Relaxed structures from a DFT study of Al(N(CH3)2)3Br adsorbed on Al-terminated Al3Ti(110)

They can include metastable forms and reference structures, such as a clean host or a free molecule. Learned potentials proposed many of the starting structures, and made any amorphous part.

A slab (Al89BrC6H18N3Ti24), relaxed in rev-vdW-DF2 with the first 64 atoms held:
141
Lattice="13.8447 0 0 -3.1364 13.4847 0 0 0 27.5" pbc="T T F"
Al 2.4 0.843 6
Al 9.322 0.843 6
Al 0.277 2.528 6
Al 7.2 2.528 6
Al 5.077 4.214 6
Al 11.999 4.214 6
Al 2.954 5.9 6
Al 9.877 5.9 6
Al 0.832 7.585 6
Al 7.754 7.585 6
Al -1.291 9.271 6
Al 5.631 9.271 6
Al 3.509 10.956 6
Al 10.431 10.956 6
Al 1.386 12.642 6
Al 8.309 12.642 6
Al 0 0 7.355
Ti 6.922 0 7.355
Al 4.8 1.686 7.355
Ti 11.722 1.686 7.355
Ti 2.677 3.371 7.355
Al 9.599 3.371 7.355
Al 0.554 5.057 7.355
Ti 7.477 5.057 7.355
Ti -1.568 6.742 7.355
Al 5.354 6.742 7.355
Ti 3.232 8.428 7.355
Al 10.154 8.428 7.355
Al 1.109 10.114 7.355
Ti 8.031 10.114 7.355
Ti -1.014 11.799 7.355
Al 5.909 11.799 7.355
Al 2.4 0.843 8.71
Al 9.322 0.843 8.71
Al 0.277 2.528 8.71
Al 7.2 2.528 8.71
Al 5.077 4.214 8.71
Al 11.999 4.214 8.71
Al 2.954 5.9 8.71
Al 9.877 5.9 8.71
Al 0.832 7.585 8.71
Al 7.754 7.585 8.71
Al -1.291 9.271 8.71
Al 5.631 9.271 8.71
Al 3.509 10.956 8.71
Al 10.431 10.956 8.71
Al 1.386 12.642 8.71
Al 8.309 12.642 8.71
Ti 0 0 10.066
Al 6.922 0 10.066
Ti 4.8 1.686 10.066
Al 11.722 1.686 10.066
Al 2.677 3.371 10.066
Ti 9.599 3.371 10.066
Ti 0.554 5.057 10.066
Al 7.477 5.057 10.066
Al -1.568 6.742 10.066
Ti 5.354 6.742 10.066
Al 3.232 8.428 10.066
Ti 10.154 8.428 10.066
Ti 1.109 10.114 10.066
Al 8.031 10.114 10.066
Al -1.014 11.799 10.066
Ti 5.909 11.799 10.066
Al 5.085 4.207 11.344
Al 3.502 10.953 11.35
Al 2.396 0.847 11.414
Al 9.325 0.832 11.416
Al 0.281 2.54 11.414
Al 7.206 2.52 11.412
Al 12.005 4.223 11.42
Al 2.963 5.902 11.427
Al 9.882 5.902 11.417
Al 7.759 7.591 11.401
Al -1.304 9.271 11.39
Al 10.423 10.957 11.416
Al 1.381 12.644 11.403
Al 8.309 12.636 11.42
Al 0.826 7.591 11.456
Al 5.625 9.269 11.49
Ti 3.21 8.425 12.719
Ti 11.728 1.691 12.783
Ti 2.703 3.381 12.771
Ti 7.495 5.045 12.764
Ti -1.559 6.767 12.804
Ti 8.016 10.098 12.804
Ti -1.031 11.811 12.77
Ti 3.786 13.47 12.773
Al 4.795 1.651 12.94
Al 5.353 6.723 12.926
Al 1.07 10.11 12.888
Al 13.838 0.007 12.968
Al 9.617 3.372 12.967
Al 10.14 8.427 12.961
Al 5.886 11.746 13.044
Al 0.637 5.167 13.099
Al 5.127 4.143 13.924
Al 3.46 10.944 13.924
Al 0.292 2.55 14.05
Al 7.734 7.598 14.031
Al -1.32 9.281 14.01
Al 1.368 12.65 14.044
Al 9.334 0.839 14.059
Al 2.394 0.859 14.063
Al 7.225 2.503 14.055
Al 12.022 4.237 14.062
Al 9.879 5.904 14.069
Al 10.413 10.961 14.063
Al 8.298 12.634 14.069
Al 3.059 5.904 14.209
Al 0.971 7.782 14.311
Al 5.371 9.068 14.377
H 1.822 10.297 15.943
H 5.455 5.774 16.196
N 3.32 5.868 16.249
H 1.292 5.186 16.331
N 1.303 8.256 16.314
N 4.841 8.833 16.394
H 0.128 10.042 16.394
H 4.643 4.224 16.525
H 3.78 10.707 16.489
H 2.511 3.937 16.586
C 1.162 9.71 16.597
C 4.612 5.312 16.723
H 6.38 7.36 16.683
Al 3.167 7.739 16.713
C 2.257 4.986 16.812
H 5.526 10.819 16.799
H 0.152 6.537 16.918
H -0.721 8.074 16.92
C 4.63 10.199 16.968
C 6.025 8.293 17.136
H 6.849 9.023 17.072
C 0.249 7.601 17.15
H 1.396 9.926 17.654
H 4.731 5.459 17.812
H 2.168 5.114 17.904
H 4.435 10.139 18.052
H 0.463 7.721 18.224
H 5.787 8.117 18.196
Br 3.153 7.748 19.079

A slab (Al89BrC6H18N3Ti24), relaxed in rev-vdW-DF2 with the first 64 atoms held:
141
Lattice="13.8447 0 0 -3.1364 13.4847 0 0 0 27.5" pbc="T T F"
Al 2.4 0.843 6
Al 9.322 0.843 6
Al 0.277 2.528 6
Al 7.2 2.528 6
Al 5.077 4.214 6
Al 11.999 4.214 6
Al 2.954 5.9 6
Al 9.877 5.9 6
Al 0.832 7.585 6
Al 7.754 7.585 6
Al -1.291 9.271 6
Al 5.631 9.271 6
Al 3.509 10.956 6
Al 10.431 10.956 6
Al 1.386 12.642 6
Al 8.309 12.642 6
Al 0 0 7.355
Ti 6.922 0 7.355
Al 4.8 1.686 7.355
Ti 11.722 1.686 7.355
Ti 2.677 3.371 7.355
Al 9.599 3.371 7.355
Al 0.554 5.057 7.355
Ti 7.477 5.057 7.355
Ti -1.568 6.742 7.355
Al 5.354 6.742 7.355
Ti 3.232 8.428 7.355
Al 10.154 8.428 7.355
Al 1.109 10.114 7.355
Ti 8.031 10.114 7.355
Ti -1.014 11.799 7.355
Al 5.909 11.799 7.355
Al 2.4 0.843 8.71
Al 9.322 0.843 8.71
Al 0.277 2.528 8.71
Al 7.2 2.528 8.71
Al 5.077 4.214 8.71
Al 11.999 4.214 8.71
Al 2.954 5.9 8.71
Al 9.877 5.9 8.71
Al 0.832 7.585 8.71
Al 7.754 7.585 8.71
Al -1.291 9.271 8.71
Al 5.631 9.271 8.71
Al 3.509 10.956 8.71
Al 10.431 10.956 8.71
Al 1.386 12.642 8.71
Al 8.309 12.642 8.71
Ti 0 0 10.066
Al 6.922 0 10.066
Ti 4.8 1.686 10.066
Al 11.722 1.686 10.066
Al 2.677 3.371 10.066
Ti 9.599 3.371 10.066
Ti 0.554 5.057 10.066
Al 7.477 5.057 10.066
Al -1.568 6.742 10.066
Ti 5.354 6.742 10.066
Al 3.232 8.428 10.066
Ti 10.154 8.428 10.066
Ti 1.109 10.114 10.066
Al 8.031 10.114 10.066
Al -1.014 11.799 10.066
Ti 5.909 11.799 10.066
Al 2.395 0.848 11.414
Al 9.316 0.836 11.406
Al 0.273 2.528 11.415
Al 7.199 2.529 11.415
Al 5.076 4.22 11.415
Al 11.999 4.21 11.415
Al 2.955 5.907 11.416
Al 9.882 5.896 11.414
Al 0.838 7.588 11.416
Al 7.762 7.58 11.362
Al -1.285 9.271 11.415
Al 5.635 9.263 11.445
Al 3.5 10.958 11.445
Al 10.431 10.956 11.415
Al 1.379 12.648 11.362
Al 8.303 12.634 11.407
Ti 6.902 0.005 12.758
Ti 11.705 1.665 12.787
Ti 2.671 3.38 12.779
Ti 7.481 5.052 12.773
Ti -1.56 6.74 12.779
Ti 3.247 8.449 12.784
Ti 8.04 10.096 12.758
Ti -1.021 11.803 12.773
Al 4.796 1.712 12.95
Al 9.596 3.362 12.97
Al 0.553 5.056 12.968
Al 5.367 6.772 12.983
Al 10.179 8.431 12.95
Al 1.133 10.134 12.983
Al 5.853 11.73 13.022
Al 10.699 13.48 12.97
Al 7.803 7.563 13.956
Al 1.351 12.686 13.956
Al 9.291 0.819 14.056
Al 2.382 0.859 14.056
Al 0.263 2.526 14.063
Al 7.191 2.521 14.064
Al 5.073 4.221 14.062
Al 11.998 4.201 14.063
Al 2.956 5.915 14.055
Al 9.895 5.887 14.056
Al 0.844 7.592 14.055
Al -1.285 9.27 14.062
Al 10.424 10.948 14.063
Al 8.29 12.608 14.057
Al 5.67 9.249 14.288
Al 3.477 10.99 14.288
H 5.662 6.984 16.26
N 5.794 9.117 16.336
H 1.27 10.477 16.264
N 3.32 11.084 16.337
H 7.785 9.904 16.417
H 3.638 13.201 16.414
H 4.1 7.809 16.454
H 7.682 8.123 16.522
H 2.424 9.14 16.455
H 1.926 12.7 16.522
C 5.157 7.835 16.753
C 7.201 9.072 16.829
C 2.213 10.176 16.756
C 2.959 12.445 16.828
Br 6.428 12.456 16.97
Al 4.972 10.623 17.254
H 5.239 7.699 17.843
H 2.064 10.225 17.846
H 7.222 9.116 17.934
H 3 12.478 17.933
H 3.406 8.659 18.836
N 4.731 10.314 19.024
C 3.901 9.271 19.602
H 5.987 11.889 19.671
C 5.354 11.093 20.082
H 4.495 8.583 20.241
H 3.105 9.694 20.251
H 5.988 10.457 20.735
H 4.594 11.567 20.738

A slab (Al89BrC6H18N3Ti24), relaxed in rev-vdW-DF2 with the first 64 atoms held:
141
Lattice="13.8447 0 0 -3.1364 13.4847 0 0 0 27.5" pbc="T T F"
Al 2.4 0.843 6
Al 9.322 0.843 6
Al 0.277 2.528 6
Al 7.2 2.528 6
Al 5.077 4.214 6
Al 11.999 4.214 6
Al 2.954 5.9 6
Al 9.877 5.9 6
Al 0.832 7.585 6
Al 7.754 7.585 6
Al -1.291 9.271 6
Al 5.631 9.271 6
Al 3.509 10.956 6
Al 10.431 10.956 6
Al 1.386 12.642 6
Al 8.309 12.642 6
Al 0 0 7.355
Ti 6.922 0 7.355
Al 4.8 1.686 7.355
Ti 11.722 1.686 7.355
Ti 2.677 3.371 7.355
Al 9.599 3.371 7.355
Al 0.554 5.057 7.355
Ti 7.477 5.057 7.355
Ti -1.568 6.742 7.355
Al 5.354 6.742 7.355
Ti 3.232 8.428 7.355
Al 10.154 8.428 7.355
Al 1.109 10.114 7.355
Ti 8.031 10.114 7.355
Ti -1.014 11.799 7.355
Al 5.909 11.799 7.355
Al 2.4 0.843 8.71
Al 9.322 0.843 8.71
Al 0.277 2.528 8.71
Al 7.2 2.528 8.71
Al 5.077 4.214 8.71
Al 11.999 4.214 8.71
Al 2.954 5.9 8.71
Al 9.877 5.9 8.71
Al 0.832 7.585 8.71
Al 7.754 7.585 8.71
Al -1.291 9.271 8.71
Al 5.631 9.271 8.71
Al 3.509 10.956 8.71
Al 10.431 10.956 8.71
Al 1.386 12.642 8.71
Al 8.309 12.642 8.71
Ti 0 0 10.066
Al 6.922 0 10.066
Ti 4.8 1.686 10.066
Al 11.722 1.686 10.066
Al 2.677 3.371 10.066
Ti 9.599 3.371 10.066
Ti 0.554 5.057 10.066
Al 7.477 5.057 10.066
Al -1.568 6.742 10.066
Ti 5.354 6.742 10.066
Al 3.232 8.428 10.066
Ti 10.154 8.428 10.066
Ti 1.109 10.114 10.066
Al 8.031 10.114 10.066
Al -1.014 11.799 10.066
Ti 5.909 11.799 10.066
Al 3.513 10.941 11.336
Al 2.386 0.849 11.442
Al 9.32 0.835 11.404
Al 0.265 2.539 11.386
Al 5.076 4.214 11.351
Al 11.979 4.214 11.418
Al 2.954 5.906 11.401
Al 9.866 5.902 11.416
Al 0.827 7.588 11.415
Al 7.755 7.583 11.417
Al -1.288 9.279 11.421
Al 5.641 9.27 11.413
Al 10.443 10.962 11.424
Al 1.391 12.63 11.423
Al 8.323 12.645 11.419
Al 7.193 2.514 11.492
Ti 2.656 3.394 12.735
Ti 3.804 13.442 12.727
Ti 11.708 1.685 12.788
Ti 7.448 5.037 12.792
Ti 12.266 6.745 12.783
Ti 3.239 8.418 12.762
Ti 8.05 10.11 12.779
Ti -0.978 11.836 12.812
Al 4.745 1.622 12.912
Al 5.949 11.794 12.942
Al 0.035 0.028 13.034
Al 9.55 3.339 13.029
Al 0.544 5.077 12.954
Al 5.367 6.758 12.954
Al 10.157 8.429 12.972
Al 1.12 10.122 12.985
Al 5.055 4.235 13.925
Al 3.583 10.905 13.906
Al 9.271 0.827 14.039
Al 0.252 2.559 14.001
Al 2.946 5.916 14.034
Al 11.989 4.224 14.059
Al 9.854 5.881 14.065
Al 0.822 7.589 14.063
Al 7.763 7.569 14.064
Al -1.29 9.284 14.065
Al 5.667 9.253 14.057
Al 10.452 10.972 14.071
Al 8.31 12.645 14.07
Al 1.481 12.586 14.207
Al 2.465 0.951 14.284
Al 6.921 2.279 14.398
H 3.175 3.458 15.981
H 3.892 12.597 16.164
N 2.829 1.371 16.304
H -0.2 11.674 16.325
N 1.759 12.537 16.26
N 6.235 2.075 16.43
H 1.536 3.059 16.495
H 5.062 3.883 16.494
H 3.208 10.991 16.505
C 2.599 2.802 16.647
H 1.123 10.544 16.618
C 3.098 12.073 16.71
H 7.867 0.711 16.774
Al 4.662 0.89 16.802
H 0.793 1.035 16.805
H 6.791 4.105 16.821
C 0.771 11.569 16.824
H -1.367 13.042 16.783
C 5.933 3.432 16.988
C 1.781 0.615 17.062
H 8.232 2.416 17.091
C 7.455 1.638 17.186
H 2.854 2.998 17.704
H 3.224 12.219 17.797
H 0.657 11.695 17.914
H 1.931 0.706 18.149
H 5.73 3.373 18.071
H 7.232 1.497 18.255
Br 4.617 0.862 19.15

A slab (Al89BrC6H18N3Ti24), relaxed in rev-vdW-DF2 with the first 64 atoms held:
141
Lattice="13.8447 0 0 -3.1364 13.4847 0 0 0 27.5" pbc="T T F"
Al 2.4 0.843 6
Al 9.322 0.843 6
Al 0.277 2.528 6
Al 7.2 2.528 6
Al 5.077 4.214 6
Al 11.999 4.214 6
Al 2.954 5.9 6
Al 9.877 5.9 6
Al 0.832 7.585 6
Al 7.754 7.585 6
Al -1.291 9.271 6
Al 5.631 9.271 6
Al 3.509 10.956 6
Al 10.431 10.956 6
Al 1.386 12.642 6
Al 8.309 12.642 6
Al 0 0 7.355
Ti 6.922 0 7.355
Al 4.8 1.686 7.355
Ti 11.722 1.686 7.355
Ti 2.677 3.371 7.355
Al 9.599 3.371 7.355
Al 0.554 5.057 7.355
Ti 7.477 5.057 7.355
Ti -1.568 6.742 7.355
Al 5.354 6.742 7.355
Ti 3.232 8.428 7.355
Al 10.154 8.428 7.355
Al 1.109 10.114 7.355
Ti 8.031 10.114 7.355
Ti -1.014 11.799 7.355
Al 5.909 11.799 7.355
Al 2.4 0.843 8.71
Al 9.322 0.843 8.71
Al 0.277 2.528 8.71
Al 7.2 2.528 8.71
Al 5.077 4.214 8.71
Al 11.999 4.214 8.71
Al 2.954 5.9 8.71
Al 9.877 5.9 8.71
Al 0.832 7.585 8.71
Al 7.754 7.585 8.71
Al -1.291 9.271 8.71
Al 5.631 9.271 8.71
Al 3.509 10.956 8.71
Al 10.431 10.956 8.71
Al 1.386 12.642 8.71
Al 8.309 12.642 8.71
Ti 0 0 10.066
Al 6.922 0 10.066
Ti 4.8 1.686 10.066
Al 11.722 1.686 10.066
Al 2.677 3.371 10.066
Ti 9.599 3.371 10.066
Ti 0.554 5.057 10.066
Al 7.477 5.057 10.066
Al -1.568 6.742 10.066
Ti 5.354 6.742 10.066
Al 3.232 8.428 10.066
Ti 10.154 8.428 10.066
Ti 1.109 10.114 10.066
Al 8.031 10.114 10.066
Al -1.014 11.799 10.066
Ti 5.909 11.799 10.066
Al 2.395 0.841 11.401
Al 9.315 0.845 11.413
Al 0.276 2.526 11.415
Al 7.198 2.531 11.415
Al 5.079 4.213 11.415
Al 11.999 4.216 11.414
Al 2.958 5.893 11.413
Al 9.882 5.909 11.412
Al 0.838 7.579 11.364
Al 7.762 7.593 11.414
Al -1.282 9.269 11.445
Al 5.633 9.271 11.414
Al 3.506 10.955 11.416
Al 10.428 10.965 11.445
Al 1.384 12.637 11.402
Al 8.3 12.647 11.364
Ti 6.914 0 12.78
Ti 11.713 1.694 12.767
Ti 2.679 3.364 12.78
Ti 7.484 5.067 12.778
Ti -1.546 6.747 12.771
Ti 3.241 8.422 12.768
Ti 8.03 10.137 12.773
Ti -1.021 11.79 12.766
Al 4.799 1.685 12.991
Al 9.597 3.38 12.961
Al 0.553 5.031 12.952
Al 5.363 6.744 12.962
Al 1.092 10.094 12.973
Al 5.883 11.793 12.952
Al 10.693 13.465 12.968
Al 10.231 8.526 13.068
Al 2.389 0.83 14.043
Al 9.888 5.917 14.045
Al 0.863 7.542 13.961
Al 7.768 7.602 14.048
Al 1.374 12.628 14.047
Al 8.258 12.665 13.96
Al 9.305 0.856 14.056
Al 0.274 2.525 14.064
Al 7.199 2.538 14.063
Al 5.086 4.217 14.063
Al 11.997 4.22 14.062
Al 2.97 5.886 14.056
Al 5.637 9.272 14.062
Al 3.505 10.953 14.064
Al -1.221 9.3 14.293
Al 10.447 11.038 14.294
H -1.3 7.033 16.255
N -1.111 9.16 16.34
H 8.243 10.595 16.295
N 10.305 11.157 16.34
H 0.896 9.909 16.403
H 8.959 12.821 16.45
H 10.69 13.266 16.358
H 11.012 7.89 16.496
H 0.759 8.125 16.479
H 9.36 9.241 16.541
C -1.767 7.892 16.768
C 0.302 9.079 16.806
C 9.179 10.294 16.799
C 9.979 12.544 16.78
Br -0.4 12.479 17.064
Al -1.898 10.677 17.273
H -1.665 7.753 17.857
H 0.345 9.104 17.911
H 9.04 10.388 17.888
H 10.001 12.615 17.883
H 10.333 8.709 18.819
N -2.172 10.348 19.037
C 10.823 9.31 19.595
H -0.914 11.906 19.726
C -1.561 11.111 20.115
H 11.399 8.613 20.239
H 10.022 9.738 20.235
H -0.947 10.462 20.773
H -2.33 11.584 20.761
